Relaxed surfaces of NaBa2La5Zn16Al8 (P4/mmm)

Miller indices refer to the conventional cell with roughly a = 4.3 Å, c = 38.3 Å. A slab's termination, or an adsorbate's site, needn't be the most stable one. Unless it was free, the lattice is the bulk crystal's, which may come from another functional.

A (115) slab (32 Al, 8 Ba, 20 La, 4 Na and 64 Zn atoms), relaxed in r2SCAN+rVV10 with the first 49 atoms held:
128
Lattice="6.03 0 0 3.015 41.1953 0 0 0 27.663" pbc="T T F"
La 3.015 7.48 11.791
La 6.03 24.443 11.982
Zn 6.03 0.188 12.164
Al 1.507 4.405 12.202
Al 4.522 4.405 12.202
Zn 6.03 8.652 12.252
Zn 3.015 17.097 12.333
Na 3.015 33.472 12.293
Al 4.522 21.344 12.383
Al 7.537 21.344 12.383
Zn 3.015 25.561 12.421
La 3.015 1.306 12.603
La 6.03 18.269 12.794
Al 4.522 39.454 13.025
Al 7.537 39.454 13.025
Zn 6.03 2.482 13.066
Zn 3.015 11.164 13.24
Zn 1.507 15.294 13.244
Zn 4.522 15.294 13.244
Zn 3.015 19.407 13.241
Ba 6.03 36.138 13.341
Zn 6.03 28.334 13.512
La 6.03 12.323 13.695
Zn 3.015 37.507 13.879
Zn 3.015 5.239 14.149
Zn 1.507 9.352 14.147
Zn 4.522 9.352 14.147
Ba 3.015 29.703 14.05
Zn 3.015 13.482 14.151
Zn 6.03 22.164 14.325
Al 4.522 26.387 14.366
Al 7.537 26.387 14.366
La 6.03 6.377 14.597
La 3.015 23.34 14.788
Al 1.507 3.302 15.008
Al 4.522 3.302 15.008
Zn 6.03 40.28 14.969
Zn 3.015 7.549 15.058
Zn 6.03 15.994 15.139
Na 6.03 32.369 15.098
Al 1.507 20.241 15.189
Al 4.522 20.241 15.189
Zn 6.03 24.458 15.227
La 6.03 0.203 15.409
La 3.015 17.166 15.6
Al 4.522 38.351 15.831
Al 7.537 38.351 15.831
Zn 3.015 1.379 15.871
Zn 6.03 10.06 16.045
Zn 6.029 30.175 7.99
Ba 3.014 31.629 8.111
Zn 3.015 7.227 8.705
Zn 1.311 11.318 8.777
Zn 4.719 11.319 8.778
La 6.03 8.357 8.935
Zn 6.028 24.235 8.933
Al 4.355 28.483 8.895
Al 7.704 28.483 8.896
La 3.014 25.452 9.175
Zn 3.015 9.624 9.311
Zn 3.014 1.205 9.537
Al 1.362 5.429 9.479
Al 4.668 5.428 9.478
Zn 6.029 26.642 9.496
Na 6.029 34.514 9.496
Al 1.645 22.422 9.642
Al 4.383 22.421 9.641
La 6.03 2.396 9.816
Zn 6.028 18.147 9.769
La 3.014 19.454 9.972
Zn 3.015 3.59 10.166
Al 4.412 40.552 10.202
Al 7.647 40.552 10.202
Zn 6.029 20.584 10.34
Zn 1.685 16.424 10.355
Zn 4.342 16.424 10.354
Ba 3.013 37.342 10.442
Zn 6.03 12.409 10.59
Zn 3.015 29.57 10.843
La 3.016 13.491 10.852
Zn 6.029 38.745 11.036
Ba 6.029 30.832 11.163
Zn 1.534 10.424 11.322
Zn 4.495 10.424 11.322
Zn 6.03 14.764 11.267
Zn 6.03 6.362 11.471
Al 4.522 27.498 11.522
Al 7.537 27.498 11.523
Zn 3.015 23.277 11.644
Zn 6.03 18.284 15.916
Zn 1.569 14.233 16.11
Zn 4.461 14.232 16.111
Ba 3.016 35.023 16.232
Zn 3.016 27.078 16.364
La 3.014 11.258 16.461
Zn 6.03 36.291 16.543
Zn 1.567 8.311 16.921
Zn 4.466 8.31 16.922
Zn 6.031 12.387 16.867
Ba 6.032 28.488 16.955
Zn 6.032 4.18 17.065
Zn 3.015 21.001 17.244
Al 4.632 25.263 17.196
Al 7.429 25.264 17.195
La 3.016 5.356 17.42
La 6.03 22.209 17.581
Al 1.633 2.317 17.796
Al 4.401 2.316 17.794
Zn 6.033 6.608 17.815
Zn 3.016 23.401 17.848
Al 4.667 19.145 17.925
Al 7.392 19.145 17.925
Na 3.015 31.337 17.898
Zn 3.016 39.236 17.867
Zn 3.014 14.838 18.149
La 6.031 40.422 18.222
La 6.03 16.036 18.383
Zn 6.033 0.461 18.461
Al 4.69 37.393 18.478
Al 7.371 37.393 18.478
Zn 3.015 17.279 18.654
Zn 3.017 8.714 18.895
Zn 1.39 12.998 18.852
Zn 4.64 12.998 18.852
La 6.031 9.86 19.223
Ba 6.031 34.25 19.279
Zn 3.016 35.71 19.401
Zn 3.014 11.133 19.512

A (112) slab (32 Al, 8 Ba, 20 La, 4 Na and 64 Zn atoms), relaxed in r2SCAN+rVV10 with the first 50 atoms held:
128
Lattice="6.03 0 0 0 38.8093 0 0 0 27.7743" pbc="T T F"
Zn 0 33.121 11.724
Al 1.507 4.593 11.815
Al 4.522 4.593 11.815
Zn 3.015 14.103 11.785
Ba 3.015 34.574 11.953
Al 1.507 26.052 12.139
Al 4.522 26.052 12.139
Zn 0 16.769 12.204
La 3.015 17.999 12.398
Na 0 37.404 12.398
Zn 0 19.23 12.592
Al 1.507 9.946 12.657
Al 4.522 9.946 12.657
Ba 3.015 1.424 12.843
Zn 3.015 21.896 13.011
Al 1.507 31.405 12.98
Al 4.522 31.405 12.98
Zn 0 2.878 13.072
La 0 23.14 13.207
Zn 3.015 24.348 13.397
Zn 3.015 5.821 13.535
Zn 1.507 15.197 13.483
Zn 4.522 15.197 13.483
La 0 7.008 13.721
Zn 3.015 8.256 13.918
Zn 0 27.274 13.857
La 3.015 28.522 14.053
Zn 0 29.709 14.24
Zn 1.507 20.333 14.291
Zn 4.522 20.333 14.291
Zn 0 11.182 14.378
La 3.015 12.39 14.568
Zn 3.015 32.652 14.703
Al 1.507 4.125 14.794
Al 4.522 4.125 14.794
Zn 0 13.634 14.763
Ba 0 34.106 14.931
Al 1.507 25.584 15.117
Al 4.522 25.584 15.117
Zn 3.015 16.3 15.183
La 0 17.531 15.376
Na 3.015 36.935 15.376
Al 1.507 9.478 15.636
Al 4.522 9.478 15.636
Zn 3.015 18.761 15.57
Ba 0 0.956 15.821
Zn 3.015 2.409 16.05
Zn 0 21.427 15.989
Al 1.507 30.937 15.959
Al 4.522 30.937 15.959
Zn 0 28.272 8.095
La 3.015 29.475 8.177
Zn 0 30.71 8.245
Ba 0 34.462 8.409
Zn 0 12.179 8.586
La 3.015 13.434 8.694
Zn 0 14.671 8.727
Zn 1.35 20.994 8.687
Zn 4.68 20.994 8.687
Zn 3.015 33.421 8.873
Al 1.444 4.97 9.055
Al 4.586 4.97 9.055
Zn 3.015 16.89 9.189
Al 1.633 26.62 9.192
Al 4.397 26.62 9.192
La 0 18.097 9.287
Na 3.015 37.531 9.375
Zn 3.015 19.372 9.527
Al 1.639 10.499 9.709
Al 4.39 10.499 9.709
Ba 0 1.825 9.773
Zn 3.015 3.246 10.04
Al 1.456 31.774 10.065
Al 4.574 31.774 10.065
Zn 0 22.502 10.153
La 3.015 23.7 10.158
Zn 0 24.952 10.296
Zn 0 6.435 10.569
Zn 1.434 15.568 10.564
Zn 4.596 15.568 10.564
La 3.015 7.52 10.698
Zn 0 8.861 10.836
Zn 3.015 27.79 11.006
La 0 28.992 11.181
Zn 1.571 20.75 11.292
Zn 4.459 20.75 11.292
Zn 3.015 30.191 11.298
Zn 3.015 11.696 11.525
La 0 12.807 11.644
La 3.015 22.723 16.131
Zn 0 23.834 16.249
Zn 0 5.339 16.476
Zn 1.444 14.78 16.482
Zn 4.586 14.78 16.482
La 3.015 6.538 16.594
Zn 0 7.74 16.769
Zn 3.015 26.669 16.939
La 0 28.01 17.076
Zn 1.581 19.962 17.21
Zn 4.449 19.962 17.21
Zn 3.015 29.095 17.205
Zn 3.015 10.578 17.478
La 0 11.83 17.617
Zn 3.015 13.028 17.622
Al 1.559 3.756 17.709
Al 4.471 3.756 17.709
Zn 0 32.284 17.734
Ba 3.015 33.705 18.001
Al 1.375 25.031 18.065
Al 4.654 25.031 18.065
Zn 0 16.159 18.247
Na 0 36.808 18.399
La 3.015 17.433 18.487
Al 1.382 8.91 18.582
Al 4.648 8.91 18.582
Zn 0 18.64 18.586
Al 1.571 30.56 18.719
Al 4.459 30.56 18.719
Zn 0 2.109 18.902
Zn 3.015 20.859 19.047
Zn 1.665 14.537 19.087
Zn 4.365 14.537 19.087
La 0 22.096 19.08
Zn 3.015 23.351 19.188
Ba 3.015 1.068 19.366
Zn 3.015 4.82 19.529
La 0 6.055 19.597
Zn 3.015 7.258 19.679

A (115) slab (32 Al, 8 Ba, 20 La, 4 Na and 64 Zn atoms), relaxed in r2SCAN+rVV10 with the first 62 atoms held:
128
Lattice="6.03 0 0 3.015 41.1953 0 0 0 29.3832" pbc="T T F"
Zn 6.03 0.188 12.164
Al 1.507 4.405 12.202
Al 4.522 4.405 12.202
Zn 6.03 8.652 12.252
Zn 3.015 17.097 12.333
Na 3.015 33.472 12.293
Al 4.522 21.344 12.383
Al 7.537 21.344 12.383
Zn 3.015 25.561 12.421
La 3.015 1.306 12.603
La 6.03 18.269 12.794
Al 4.522 39.454 13.025
Al 7.537 39.454 13.025
Zn 6.03 2.482 13.066
Zn 3.015 11.164 13.24
Zn 1.507 15.294 13.244
Zn 4.522 15.294 13.244
Zn 3.015 19.407 13.241
Ba 6.03 36.138 13.341
Zn 6.03 28.334 13.512
La 6.03 12.323 13.695
Zn 3.015 37.507 13.879
Zn 3.015 5.239 14.149
Zn 1.507 9.352 14.147
Zn 4.522 9.352 14.147
Ba 3.015 29.703 14.05
Zn 3.015 13.482 14.151
Zn 6.03 22.164 14.325
Al 4.522 26.387 14.366
Al 7.537 26.387 14.366
La 6.03 6.377 14.597
La 3.015 23.34 14.788
Al 1.507 3.302 15.008
Al 4.522 3.302 15.008
Zn 6.03 40.28 14.969
Zn 3.015 7.549 15.058
Zn 6.03 15.994 15.139
Na 6.03 32.369 15.098
Al 1.507 20.241 15.189
Al 4.522 20.241 15.189
Zn 6.03 24.458 15.227
La 6.03 0.203 15.409
La 3.015 17.166 15.6
Al 4.522 38.351 15.831
Al 7.537 38.351 15.831
Zn 3.015 1.379 15.871
Zn 6.03 10.06 16.045
Zn 1.507 14.19 16.05
Zn 4.522 14.19 16.05
Zn 6.03 18.304 16.047
Ba 3.015 35.035 16.147
Zn 3.015 27.231 16.318
La 3.015 11.22 16.501
Zn 6.03 36.404 16.685
Ba 6.03 28.6 16.856
Zn 6.03 4.135 16.955
Zn 1.507 8.249 16.953
Zn 4.522 8.249 16.953
Zn 6.03 12.379 16.957
Zn 3.015 21.06 17.131
Al 4.522 25.284 17.172
Al 7.537 25.284 17.172
Zn 6.03 30.172 7.976
Ba 3.014 31.65 8.144
Al 4.357 28.484 8.898
Al 7.701 28.484 8.898
Zn 6.029 24.228 8.956
La 3.014 25.442 9.18
Zn 6.029 26.634 9.505
Al 1.644 22.41 9.648
Al 4.384 22.41 9.648
Na 6.031 35.035 9.569
Zn 6.028 18.12 9.786
La 3.014 19.427 9.998
Ba 3.014 38.101 10.236
Zn 6.029 20.568 10.343
Zn 1.655 16.356 10.385
Zn 4.373 16.355 10.384
Zn 6.029 12.215 10.679
Zn 3.015 29.567 10.842
La 3.015 13.469 10.897
Ba 6.029 30.852 11.153
Zn 6.028 38.527 11.169
Zn 1.616 10.399 11.341
Zn 4.414 10.399 11.342
Zn 6.03 14.653 11.251
Zn 6.03 6.327 11.493
Al 4.524 27.497 11.522
Al 7.535 27.497 11.521
Zn 3.015 23.277 11.646
La 3.016 7.447 11.8
La 6.03 24.445 12.029
La 3.015 5.259 17.352
La 6.03 22.251 17.579
Al 1.518 2.213 17.835
Al 4.512 2.213 17.834
Zn 6.03 6.423 17.756
Na 3.015 31.435 17.848
Zn 3.015 39.131 17.773
Zn 3.015 23.387 17.869
Zn 3.014 14.929 18.046
Al 4.643 19.221 17.968
Al 7.416 19.221 17.969
La 6.03 40.304 18.187
La 6.029 16.123 18.399
Zn 6.03 0.25 18.531
Zn 3.013 17.346 18.66
Al 4.542 37.255 18.683
Al 7.519 37.255 18.682
Zn 3.015 8.919 18.934
Zn 1.388 13.173 18.854
Zn 4.642 13.173 18.853
Ba 6.03 33.958 19.175
La 6.031 10.101 19.304
Zn 3.015 11.363 19.51
Zn 3.015 35.185 19.454
Zn 1.335 7.209 19.719
Zn 4.695 7.209 19.72
Zn 3.015 3.032 19.855
La 6.03 4.172 20.196
Zn 3.015 5.49 20.357
Al 1.363 1.183 20.517
Al 4.668 1.183 20.517
Zn 6.031 38.204 20.758
La 3.016 39.366 21.009
Al 4.384 36.362 21.285
Al 7.676 36.36 21.287
Zn 6.031 40.605 21.272
